Relaxed structures from a DFT study of these cases:
- the reaction Al(CO)* + CO(g) → Al(CO)2* at the added Al atom (originally bonded to 5 F) on α-AlF3(01-12) with one added AlF3 unit
- the reaction Al(CO)2* + 3 F* → AlF3(CO)2(g) at the added Al atom (originally bonded to 5 F) on α-AlF3(01-12) with one added AlF3 unit
- the reaction Al* + 3 F* → AlF3(g) at the added Al atom (originally bonded to 5 F) on α-AlF3(01-12) with one added AlF3 unit
- the reaction Al* + 3 F* + 2 CO(g) → AlF3(CO)2(g) at the added Al atom (originally bonded to 5 F) on α-AlF3(01-12) with one added AlF3 unit
- the etch reaction AlF3(s) + 2 CO(g) → AlF3(CO)2(g) of bulk AlF3 (R-3c)
- the added Al atom (originally bonded to 5 F) carrying 1 CO on α-AlF3(01-12) with one added AlF3 unit
- the added Al atom (originally bonded to 5 F) carrying 2 CO on α-AlF3(01-12) with one added AlF3 unit

They can include metastable forms and reference structures, such as a clean host or a free molecule. Learned potentials proposed many of the starting structures, and made any amorphous part.

A slab (Al49C2F147O2), relaxed in r2SCAN+rVV10 with the first 56 atoms held:
200
Lattice="13.872 0 0 0.5614 13.8607 0 0 0 32.5" pbc="T T F"
F 6.68 0.451 6
F 13.616 0.451 6.001
F 3.353 3.916 6
F 10.285 3.914 6.001
F 6.958 7.379 6.001
F 13.898 7.383 6
F 3.633 10.847 6
F 10.57 10.849 6.001
F 1.965 0.369 7.363
F 8.901 0.369 7.363
F 3.991 1.794 7.396
F 10.927 1.794 7.397
F 5.574 3.834 7.363
F 12.509 3.834 7.362
F 0.663 5.26 7.395
F 7.6 5.259 7.396
F 2.246 7.3 7.363
F 9.181 7.299 7.362
F 4.272 8.725 7.396
F 11.207 8.725 7.395
F 5.854 10.765 7.363
F 12.791 10.765 7.363
F 0.944 12.19 7.396
F 7.88 12.19 7.396
Al 0.153 0.141 7.579
Al 7.089 0.141 7.579
Al 3.762 3.606 7.579
Al 10.697 3.606 7.58
Al 0.434 7.072 7.579
Al 7.37 7.071 7.579
Al 4.042 10.536 7.579
Al 10.978 10.537 7.579
Al 3.605 0.18 7.966
Al 10.541 0.18 7.967
Al 0.277 3.646 7.966
Al 7.214 3.645 7.967
Al 3.886 7.111 7.966
Al 10.822 7.111 7.965
Al 0.559 10.576 7.966
Al 7.494 10.576 7.966
F 6.93 1.913 8.076
F 13.866 1.913 8.076
F 2.002 3.298 8.083
F 8.938 3.297 8.086
F 3.603 5.378 8.076
F 10.539 5.378 8.075
F 5.611 6.763 8.085
F 12.546 6.763 8.082
F 7.211 8.843 8.075
F 14.147 8.843 8.077
F 2.283 10.227 8.084
F 9.219 10.228 8.083
F 3.883 12.308 8.076
F 10.819 12.308 8.077
F 5.891 13.693 8.084
F 12.827 13.693 8.084
F 11.081 3.345 9.424
F 4.133 3.351 9.445
F 0.811 6.801 9.417
F 7.749 6.808 9.424
F 4.42 10.254 9.418
F 11.35 10.272 9.423
F 8.039 13.732 9.416
F 1.071 13.76 9.464
F 3.282 0.621 9.599
F 10.246 0.609 9.619
F 6.905 4.074 9.615
F 13.845 4.055 9.617
F 3.571 7.523 9.618
F 10.504 7.536 9.614
F 7.175 11.001 9.614
F 14.115 10.99 9.615
F 5.466 0.598 10.834
F 4.566 12.394 10.829
F 12.4 0.605 10.95
F 7.614 2.019 10.876
F 2.138 4.057 10.912
F 9.072 4.078 10.872
F 4.275 5.474 10.926
F 11.212 5.491 10.885
F 5.735 7.526 10.873
F 12.667 7.537 10.876
F 0.943 8.936 10.871
F 7.878 8.952 10.887
F 2.409 10.981 10.876
F 9.337 10.998 10.878
F 11.488 12.416 10.886
F 0.673 2.012 10.954
Al 7.211 0.282 11.128
Al 10.82 3.748 11.14
Al 0.549 7.206 11.129
Al 7.485 7.21 11.139
Al 4.157 10.668 11.131
Al 11.093 10.679 11.14
Al 0.281 0.266 11.234
Al 3.888 3.729 11.188
Al 3.752 0.262 11.297
Al 0.417 3.746 11.347
Al 7.362 3.749 11.348
Al 10.955 7.22 11.35
Al 7.625 10.683 11.349
Al 10.681 0.288 11.359
Al 4.021 7.209 11.352
Al 0.692 10.664 11.353
F 3.511 2.013 11.617
F 10.42 2.056 11.615
F 5.617 3.408 11.615
F 12.533 3.433 11.619
F 7.104 5.511 11.619
F 14.028 5.514 11.591
F 2.266 6.888 11.614
F 9.201 6.894 11.616
F 3.774 8.974 11.615
F 10.698 8.98 11.612
F 12.805 10.341 11.608
F 5.872 10.355 11.615
F 7.376 12.447 11.61
F 14.315 12.41 11.622
F 2.584 13.777 11.596
F 9.48 13.823 11.606
F 6.886 0.751 12.872
F 3.606 4.153 12.938
F 10.528 4.227 12.881
F 14.105 7.643 12.874
F 7.173 7.683 12.876
F 3.852 11.148 12.878
F 10.769 11.139 12.876
F 0.044 0.659 12.975
F 4.795 13.766 12.985
F 11.016 0.01 13.077
F 7.796 3.474 13.058
F 0.787 3.57 13.074
F 4.423 6.975 13.071
F 11.335 6.962 13.076
F 1.087 10.332 13.058
F 7.997 10.424 13.077
F 2.214 0.684 14.236
F 4.337 2.089 14.24
F 5.79 4.152 14.316
F 1.245 12.466 14.302
F 9.041 0.651 14.449
F 11.204 2.173 14.397
F 7.902 5.636 14.403
F 2.389 7.59 14.396
F 9.322 7.612 14.436
F 11.465 9.092 14.444
F 12.925 11.037 14.372
F 5.979 11.061 14.437
F 8.115 12.564 14.424
Al 7.305 0.443 14.52
Al 10.906 3.897 14.532
F 0.947 5.62 14.542
Al 0.647 7.367 14.524
Al 7.581 7.365 14.524
F 4.535 9.092 14.469
Al 4.24 10.835 14.532
Al 11.188 10.834 14.526
Al 4.082 3.841 14.623
F 12.652 4.17 14.553
Al 0.457 0.339 14.749
Al 3.894 0.397 14.704
Al 10.84 0.408 14.911
Al 0.55 3.846 14.877
Al 7.501 3.891 14.887
Al 4.149 7.325 14.897
Al 11.083 7.348 14.918
Al 0.819 10.816 14.886
Al 7.754 10.81 14.915
F 12.582 0.06 15.046
F 0.19 2.116 15.012
F 5.653 0.129 15.122
F 7.158 2.088 15.124
F 2.355 3.446 15.074
F 9.287 3.563 15.114
F 3.814 5.539 15.067
F 10.747 5.552 15.121
F 5.957 7.024 15.103
F 12.887 7.031 15.095
F 0.52 8.999 15.131
F 7.433 9.012 15.131
F 2.636 10.51 15.131
F 9.549 10.506 15.093
F 4.131 12.522 15.138
F 11.046 12.465 15.15
F 0.995 0.154 16.359
F 3.57 1.01 16.389
F 4.379 3.392 16.387
F 10.543 0.862 16.488
F 7.191 4.314 16.468
F 3.836 7.66 16.503
F 10.815 7.732 16.515
F 0.48 11.182 16.47
F 7.459 11.227 16.499
F 0.459 4.136 16.555
Al 3.264 2.448 17.365
C 1.268 1.884 17.806
C 2.557 4.457 17.964
O 0.323 1.763 18.394
O 2.357 5.478 18.369
F 3.872 2.158 18.859

A slab (Al49C2F147O2), relaxed in r2SCAN+rVV10 with the first 56 atoms held:
200
Lattice="13.872 0 0 0.5614 13.8607 0 0 0 32.5" pbc="T T F"
F 6.68 0.451 6
F 13.616 0.451 6.001
F 3.353 3.916 6
F 10.285 3.914 6.001
F 6.958 7.379 6.001
F 13.898 7.383 6
F 3.633 10.847 6
F 10.57 10.849 6.001
F 1.965 0.369 7.363
F 8.901 0.369 7.363
F 3.991 1.794 7.396
F 10.927 1.794 7.397
F 5.574 3.834 7.363
F 12.509 3.834 7.362
F 0.663 5.26 7.395
F 7.6 5.259 7.396
F 2.246 7.3 7.363
F 9.181 7.299 7.362
F 4.272 8.725 7.396
F 11.207 8.725 7.395
F 5.854 10.765 7.363
F 12.791 10.765 7.363
F 0.944 12.19 7.396
F 7.88 12.19 7.396
Al 0.153 0.141 7.579
Al 7.089 0.141 7.579
Al 3.762 3.606 7.579
Al 10.697 3.606 7.58
Al 0.434 7.072 7.579
Al 7.37 7.071 7.579
Al 4.042 10.536 7.579
Al 10.978 10.537 7.579
Al 3.605 0.18 7.966
Al 10.541 0.18 7.967
Al 0.277 3.646 7.966
Al 7.214 3.645 7.967
Al 3.886 7.111 7.966
Al 10.822 7.111 7.965
Al 0.559 10.576 7.966
Al 7.494 10.576 7.966
F 6.93 1.913 8.076
F 13.866 1.913 8.076
F 2.002 3.298 8.083
F 8.938 3.297 8.086
F 3.603 5.378 8.076
F 10.539 5.378 8.075
F 5.611 6.763 8.085
F 12.546 6.763 8.082
F 7.211 8.843 8.075
F 14.147 8.843 8.077
F 2.283 10.227 8.084
F 9.219 10.228 8.083
F 3.883 12.308 8.076
F 10.819 12.308 8.077
F 5.891 13.693 8.084
F 12.827 13.693 8.084
F 11.078 3.343 9.42
F 0.808 6.806 9.42
F 7.75 6.809 9.423
F 4.421 10.254 9.414
F 11.353 10.274 9.425
F 1.079 13.748 9.445
F 8.04 13.73 9.42
F 4.118 3.357 9.465
F 3.281 0.618 9.6
F 10.239 0.606 9.619
F 6.913 4.069 9.617
F 13.855 4.063 9.616
F 3.569 7.518 9.618
F 10.505 7.541 9.613
F 7.179 11.002 9.615
F 14.112 10.993 9.615
F 5.469 0.593 10.843
F 4.561 12.394 10.823
F 12.399 0.6 10.926
F 0.671 2.011 10.934
F 7.625 2.012 10.879
F 9.075 4.077 10.876
F 4.273 5.471 10.94
F 11.212 5.493 10.881
F 5.734 7.527 10.866
F 12.666 7.543 10.878
F 0.94 8.941 10.882
F 7.879 8.953 10.886
F 2.406 10.983 10.873
F 9.341 11.001 10.882
F 11.492 12.418 10.887
F 2.137 4.056 10.957
Al 7.214 0.281 11.134
Al 10.818 3.75 11.135
Al 0.547 7.207 11.136
Al 7.482 7.208 11.139
Al 4.158 10.665 11.125
Al 11.094 10.68 11.14
Al 0.282 0.267 11.189
Al 3.893 3.727 11.236
Al 3.753 0.261 11.297
Al 0.413 3.75 11.347
Al 10.953 7.221 11.348
Al 0.692 10.666 11.35
Al 7.627 10.681 11.35
Al 10.68 0.288 11.357
Al 7.363 3.744 11.355
Al 4.02 7.203 11.353
F 3.507 2 11.628
F 10.423 2.053 11.615
F 5.629 3.39 11.609
F 12.528 3.424 11.595
F 7.105 5.509 11.617
F 14.018 5.518 11.594
F 2.26 6.891 11.614
F 9.202 6.896 11.613
F 3.771 8.975 11.604
F 10.7 8.985 11.615
F 12.807 10.349 11.615
F 5.874 10.357 11.614
F 7.38 12.445 11.614
F 14.318 12.418 11.619
F 2.575 13.78 11.594
F 9.486 13.818 11.617
F 6.895 0.744 12.884
F 13.886 0.673 12.934
F 10.548 4.224 12.878
F 14.098 7.645 12.885
F 7.171 7.687 12.873
F 3.848 11.15 12.865
F 10.784 11.151 12.88
F 3.657 4.122 12.98
F 4.781 13.747 12.987
F 11.033 0.014 13.081
F 7.802 3.466 13.059
F 0.716 3.559 13.078
F 4.427 6.979 13.062
F 11.335 6.963 13.073
F 1.08 10.352 13.066
F 8.009 10.424 13.077
F 2.188 0.648 14.255
F 4.314 2.046 14.27
F 5.797 4.141 14.331
F 1.261 12.482 14.329
F 11.213 2.162 14.394
F 7.906 5.636 14.388
F 2.375 7.6 14.373
F 9.319 7.616 14.426
F 4.552 9.085 14.407
F 11.467 9.098 14.432
F 12.938 11.039 14.417
F 5.991 11.062 14.428
F 8.124 12.565 14.425
Al 7.303 0.443 14.537
F 9.051 0.643 14.494
Al 10.903 3.896 14.533
Al 0.644 7.37 14.536
Al 7.575 7.359 14.522
Al 4.256 10.81 14.509
Al 11.193 10.835 14.528
Al 0.436 0.347 14.635
F 12.648 4.145 14.602
F 0.915 5.625 14.594
Al 3.912 0.384 14.707
Al 4.081 3.82 14.754
Al 10.844 0.411 14.911
Al 0.565 3.848 14.895
Al 7.484 3.894 14.898
Al 4.144 7.317 14.89
Al 11.072 7.352 14.911
Al 0.837 10.798 14.894
Al 7.76 10.806 14.914
F 0.202 2.073 15.026
F 2.307 3.464 14.984
F 12.614 0.047 15.062
F 5.654 0.107 15.145
F 7.165 2.08 15.139
F 9.292 3.548 15.099
F 3.798 5.571 15.055
F 10.745 5.555 15.115
F 5.958 7.028 15.106
F 12.876 7.052 15.101
F 7.441 9.012 15.129
F 2.646 10.492 15.111
F 9.559 10.516 15.1
F 4.125 12.494 15.116
F 0.518 9.006 15.159
F 11.066 12.472 15.157
F 1.016 0.206 16.4
F 3.448 0.829 16.417
F 4.367 3.409 16.388
F 10.636 0.863 16.507
F 7.274 4.335 16.487
F 10.801 7.749 16.505
F 3.831 7.767 16.466
F 0.559 11.247 16.474
F 7.466 11.228 16.498
F 0.433 4.016 16.588
Al 2.056 1.147 17.45
C 2.687 3.125 17.877
C 0.088 1.954 18.104
O 12.949 2.201 18.509
O 2.818 4.073 18.457
F 2.339 0.457 18.906

A slab (Al49C2F147O2), relaxed in r2SCAN+rVV10 with the first 56 atoms held:
200
Lattice="13.872 0 0 0.5614 13.8607 0 0 0 32.5" pbc="T T F"
F 6.68 0.451 6
F 13.616 0.451 6.001
F 3.353 3.916 6
F 10.285 3.914 6.001
F 6.958 7.379 6.001
F 13.898 7.383 6
F 3.633 10.847 6
F 10.57 10.849 6.001
F 1.965 0.369 7.363
F 8.901 0.369 7.363
F 3.991 1.794 7.396
F 10.927 1.794 7.397
F 5.574 3.834 7.363
F 12.509 3.834 7.362
F 0.663 5.26 7.395
F 7.6 5.259 7.396
F 2.246 7.3 7.363
F 9.181 7.299 7.362
F 4.272 8.725 7.396
F 11.207 8.725 7.395
F 5.854 10.765 7.363
F 12.791 10.765 7.363
F 0.944 12.19 7.396
F 7.88 12.19 7.396
Al 0.153 0.141 7.579
Al 7.089 0.141 7.579
Al 3.762 3.606 7.579
Al 10.697 3.606 7.58
Al 0.434 7.072 7.579
Al 7.37 7.071 7.579
Al 4.042 10.536 7.579
Al 10.978 10.537 7.579
Al 3.605 0.18 7.966
Al 10.541 0.18 7.967
Al 0.277 3.646 7.966
Al 7.214 3.645 7.967
Al 3.886 7.111 7.966
Al 10.822 7.111 7.965
Al 0.559 10.576 7.966
Al 7.494 10.576 7.966
F 6.93 1.913 8.076
F 13.866 1.913 8.076
F 2.002 3.298 8.083
F 8.938 3.297 8.086
F 3.603 5.378 8.076
F 10.539 5.378 8.075
F 5.611 6.763 8.085
F 12.546 6.763 8.082
F 7.211 8.843 8.075
F 14.147 8.843 8.077
F 2.283 10.227 8.084
F 9.219 10.228 8.083
F 3.883 12.308 8.076
F 10.819 12.308 8.077
F 5.891 13.693 8.084
F 12.827 13.693 8.084
F 11.076 3.342 9.418
F 0.808 6.811 9.421
F 7.75 6.808 9.423
F 4.426 10.249 9.407
F 11.356 10.274 9.426
F 1.08 13.748 9.449
F 8.04 13.728 9.418
F 4.114 3.357 9.473
F 3.275 0.62 9.598
F 10.243 0.606 9.619
F 6.908 4.067 9.616
F 13.855 4.067 9.615
F 3.571 7.517 9.619
F 10.504 7.544 9.612
F 7.183 11.002 9.615
F 14.111 10.996 9.616
F 5.466 0.586 10.842
F 4.562 12.394 10.812
F 12.404 0.604 10.934
F 0.668 2.011 10.93
F 7.621 2.008 10.879
F 9.066 4.071 10.866
F 4.27 5.468 10.947
F 11.207 5.494 10.874
F 5.734 7.526 10.867
F 12.665 7.546 10.874
F 0.945 8.95 10.883
F 7.881 8.952 10.884
F 2.407 10.983 10.869
F 9.348 11.002 10.887
F 11.496 12.417 10.887
F 2.138 4.059 10.954
Al 7.215 0.279 11.131
Al 10.812 3.751 11.133
Al 0.546 7.212 11.137
Al 7.482 7.205 11.138
Al 4.161 10.663 11.11
Al 11.1 10.679 11.142
Al 0.284 0.272 11.196
Al 3.751 0.262 11.291
Al 3.888 3.727 11.254
Al 0.411 3.755 11.345
Al 10.954 7.219 11.346
Al 7.634 10.678 11.348
Al 10.683 0.29 11.356
Al 7.357 3.742 11.356
Al 4.02 7.198 11.354
Al 0.693 10.673 11.35
F 3.506 1.995 11.635
F 10.422 2.052 11.614
F 5.625 3.387 11.612
F 12.523 3.431 11.591
F 7.105 5.508 11.616
F 14.017 5.525 11.596
F 2.259 6.899 11.616
F 9.201 6.897 11.612
F 3.776 8.975 11.601
F 10.703 8.984 11.616
F 5.877 10.358 11.612
F 12.813 10.35 11.622
F 7.383 12.441 11.615
F 14.32 12.422 11.623
F 2.577 13.78 11.602
F 9.488 13.815 11.615
F 3.847 11.159 12.841
F 6.879 0.735 12.877
F 10.507 4.226 12.868
F 7.172 7.687 12.872
F 14.098 7.685 12.877
F 10.811 11.151 12.887
F 0.042 0.662 12.955
F 3.662 4.105 13.005
F 4.756 13.741 12.99
F 11.053 0.018 13.074
F 0.742 3.537 13.054
F 7.78 3.46 13.063
F 4.426 6.959 13.06
F 11.339 6.95 13.069
F 1.064 10.39 13.085
F 8.034 10.421 13.073
F 4.284 2.022 14.319
F 4.59 9.067 14.344
F 2.187 0.625 14.405
F 9.056 0.664 14.405
F 11.213 2.169 14.418
F 5.778 4.113 14.372
F 12.633 4.177 14.437
F 7.893 5.628 14.388
F 2.386 7.617 14.374
F 9.324 7.603 14.419
F 11.473 9.096 14.389
F 6.016 11.058 14.384
F 1.249 12.508 14.412
F 8.159 12.56 14.438
Al 7.322 0.44 14.52
Al 10.9 3.907 14.519
F 0.922 5.645 14.483
Al 0.653 7.376 14.521
Al 7.58 7.35 14.518
Al 4.29 10.777 14.456
Al 11.194 10.828 14.54
F 12.948 11.036 14.559
Al 0.398 0.392 14.682
Al 3.938 0.355 14.712
Al 4.049 3.815 14.816
Al 10.819 0.421 14.901
Al 0.532 3.879 14.865
Al 7.473 3.884 14.911
Al 4.153 7.314 14.885
Al 11.084 7.35 14.902
Al 0.865 10.797 14.92
Al 7.775 10.798 14.908
F 0.163 2.107 15.007
F 2.27 3.502 15.001
F 5.676 0.074 15.12
F 12.583 0.056 15.084
F 7.173 2.061 15.149
F 9.287 3.555 15.086
F 3.801 5.583 15.088
F 10.755 5.558 15.134
F 5.962 7.027 15.108
F 12.887 7.065 15.094
F 7.45 9.008 15.123
F 2.683 10.47 15.076
F 9.566 10.497 15.121
F 4.152 12.446 15.105
F 11.038 12.474 15.127
F 0.539 9.013 15.174
F 4.311 3.374 16.43
F 3.858 7.85 16.441
F 0.874 0.29 16.521
F 3.588 0.621 16.514
F 10.521 0.823 16.49
F 0.269 4.167 16.5
F 7.288 4.33 16.5
F 10.813 7.792 16.485
F 0.741 11.231 16.54
F 7.427 11.222 16.484
Al 2.213 0.536 17.563
C 3.039 12.201 17.752
C 2.204 2.673 17.862
O 3.279 11.153 18.053
O 2.249 3.657 18.386
F 2.2 0.469 19.209
